Relaxed structures: P63/mmc PtSn(10-10) on P213 ZrOS(110)

2 cells of PtSn(10-10) on 1 of ZrOS(110), with [0001] along [001]; the film is strained by +4.4% and −2.2% in the plane and −0.4% along its normal. The learned potential PET-MAD placed the film on the substrate, for up to three pairs of terminations. DFT then relaxed up to 6 Å on each side of the interface, with the rest of the substrate held and the rest of the film rigid, and the same atoms of each slab alone.

The interface (20 O, 16 Pt, 20 S, 16 Sn and 20 Zr atoms), relaxed in r2SCAN+rVV10:
92
Lattice="5.708 0 0 0 8.0724 0 0 0 48" pbc="T T F"
S 5.125 6.307 7.301
S 0.274 2.587 7.794
O 2.346 5.165 8.072
Zr 4.727 0.52 8.32
O 3.213 1.991 8.613
Zr 3.85 4.045 8.632
Zr 1.07 5.971 9.344
O 0.639 8.054 9.341
Zr 1.822 1.511 10.047
O 5.167 4.804 10.009
S 3.314 7.425 10.098
S 2.386 4.021 10.741
S 5.21 2.026 11.348
O 2.308 1.268 12.063
Zr 4.704 4.633 12.055
S 0.479 6.715 12.058
Zr 3.876 0 12.631
O 3.394 6.054 12.823
O 0.54 4.036 13.313
Zr 1.022 2.018 13.505
O 5.168 0.764 14.077
S 3.327 3.367 14.077
Zr 1.832 5.482 14.077
S 2.381 0 14.746
S 5.235 6.054 15.426
Zr 4.686 0.572 16.095
S 0.473 2.687 16.095
O 2.314 5.291 16.095
Zr 3.876 4.036 16.668
O 3.394 2.018 16.859
O 0.54 0 17.349
Zr 1.022 6.054 17.541
Zr 1.832 1.446 18.113
O 5.168 4.8 18.113
S 3.327 7.404 18.113
S 2.381 4.036 18.782
S 5.235 2.018 19.463
O 2.314 1.254 20.131
Zr 4.686 4.609 20.131
S 0.473 6.723 20.131
Zr 3.876 0 20.704
O 3.394 6.054 20.895
O 0.54 4.036 21.386
Zr 1.021 2.012 21.578
S 3.326 3.358 22.147
Zr 1.825 5.488 22.123
O 5.161 0.77 22.151
S 2.373 0.015 22.828
S 5.215 6.07 23.472
O 2.281 5.307 24.114
Zr 4.678 0.568 24.18
S 0.501 2.65 24.191
Zr 3.857 4.05 24.723
O 3.478 2.018 25.046
Zr 0.984 5.995 25.563
O 0.441 8.061 25.56
O 5.151 4.786 26.145
Zr 1.795 1.487 26.221
S 3.223 7.407 26.163
S 2.305 4.062 26.738
Sn 4.753 3.94 28.175
Sn 4.643 7.823 28.281
Pt 0.539 1.798 28.687
Pt 3.302 1.842 29.156
Pt 0.445 5.902 29.299
Pt 3.266 5.819 29.41
Sn 1.789 3.768 30.312
Sn 1.858 7.958 30.294
Sn 4.733 1.839 31.443
Sn 4.717 5.869 31.629
Pt 0.44 7.914 32.646
Pt 0.43 3.815 32.672
Pt 3.274 3.841 32.696
Pt 3.28 7.915 32.703
Sn 1.869 1.836 33.877
Sn 1.869 5.872 33.877
Sn 4.724 3.853 35.031
Sn 4.724 7.89 35.031
Pt 0.441 1.834 36.21
Pt 3.296 1.834 36.211
Pt 0.441 5.87 36.21
Pt 3.296 5.87 36.211
Sn 1.87 3.853 37.398
Sn 1.87 7.889 37.398
Sn 4.725 1.829 38.553
Sn 4.725 5.865 38.553
Pt 0.426 3.844 39.688
Pt 3.314 3.846 39.687
Pt 0.426 7.88 39.688
Pt 3.314 7.883 39.687
Sn 1.873 1.83 40.765
Sn 1.873 5.866 40.765

The strained slab of P63/mmc PtSn(10-10) alone (16 Pt and 16 Sn atoms), relaxed in r2SCAN+rVV10:
32
Lattice="5.708 0 0 0 8.0724 0 0 0 25.92" pbc="T T F"
Sn 4.652 3.866 6.65
Sn 4.652 7.903 6.65
Pt 0.361 1.849 7.769
Pt 3.236 1.849 7.769
Pt 0.361 5.885 7.769
Pt 3.236 5.885 7.769
Sn 1.798 3.867 8.796
Sn 1.798 7.903 8.796
Sn 4.652 1.85 10.045
Sn 4.652 5.886 10.045
Pt 0.382 3.868 11.188
Pt 3.215 3.868 11.189
Pt 0.382 7.904 11.188
Pt 3.215 7.904 11.189
Sn 1.798 1.851 12.383
Sn 1.798 5.887 12.383
Sn 4.653 3.868 13.537
Sn 4.653 7.904 13.537
Pt 0.37 1.848 14.716
Pt 3.225 1.849 14.717
Pt 0.37 5.884 14.716
Pt 3.225 5.885 14.717
Sn 1.799 3.867 15.905
Sn 1.799 7.904 15.905
Sn 4.654 1.843 17.059
Sn 4.654 5.88 17.059
Pt 0.355 3.858 18.195
Pt 3.243 3.861 18.194
Pt 0.355 7.895 18.195
Pt 3.243 7.897 18.194
Sn 1.802 1.844 19.271
Sn 1.802 5.88 19.271
